Relaxed crystal structures

PdTeIBr (P-1), relaxed in r2SCAN+rVV10:
{"group": "P-1", "cell": {"a": 4.113, "b": 6.992, "c": 8.645, "alpha": 69.57, "beta": 84.42, "gamma": 86.16}, "sites": [["Pd", "2i", 0.2455, 0.2534, 0.4881], ["Te", "2i", 0.3085, 0.989, 0.3373], ["I", "2i", 0.1847, 0.4699, 0.7005], ["Br", "2i", 0.3012, 0.8062, 0.9242]]}

Bi2MgTe3I2 (P-3m1), relaxed in r2SCAN+rVV10:
{"group": "P-3m1", "cell": {"a": 4.304, "c": 17.727}, "sites": [["Te", "1a", 0, 0, 0], ["Bi", "2d", "1/3", "2/3", 0.1175], ["Te", "2d", "2/3", "1/3", 0.2161], ["I", "2d", "1/3", "2/3", 0.4088], ["Mg", "1b", 0, 0, 0.5]]}

GeAsTe2I (P3m1), relaxed in r2SCAN+rVV10:
{"group": "P3m1", "cell": {"a": 4.105, "c": 10.295}, "sites": [["Te", "1a", 0, 0, 0], ["Ge", "1b", "1/3", "2/3", 0.1631], ["I", "1c", "2/3", "1/3", 0.3461], ["As", "1c", "2/3", "1/3", 0.8149], ["Te", "1b", "1/3", "2/3", 0.667]]}

SbAsTe2I2 (P3m1), relaxed in r2SCAN+rVV10:
{"group": "P3m1", "cell": {"a": 4.147, "c": 13.704}, "sites": [["As", "1a", 0, 0, 0], ["I", "1b", "1/3", "2/3", 0.1397], ["Te", "1c", "2/3", "1/3", 0.3744], ["Sb", "1a", 0, 0, 0.5001], ["I", "1b", "1/3", "2/3", 0.6555], ["Te", "1c", "2/3", "1/3", 0.891]]}

MgSb2Te3I2 (P-3m1), relaxed in r2SCAN+rVV10:
{"group": "P-3m1", "cell": {"a": 4.23, "c": 17.61}, "sites": [["Te", "1a", 0, 0, 0], ["Sb", "2d", "1/3", "2/3", 0.1138], ["Te", "2d", "2/3", "1/3", 0.2111], ["I", "2d", "1/3", "2/3", 0.4067], ["Mg", "1b", 0, 0, 0.5]]}

As2Te2IBr (P3m1), relaxed in r2SCAN+rVV10:
{"group": "P3m1", "cell": {"a": 3.993, "c": 13.157}, "sites": [["As", "1a", 0, 0, 0], ["I", "1b", "1/3", "2/3", 0.151], ["Te", "1c", "2/3", "1/3", 0.3979], ["As", "1a", 0, 0, 0.5165], ["Br", "1b", "1/3", "2/3", 0.6498], ["Te", "1c", "2/3", "1/3", 0.8818]]}

Sn2TeI2 (P-3m1), relaxed in r2SCAN:
{"group": "P-3m1", "cell": {"a": 4.517, "c": 11.03}, "sites": [["Te", "1a", 0, 0, 0], ["Sn", "2d", "1/3", "2/3", 0.1671], ["I", "2d", "2/3", "1/3", 0.3358]]}
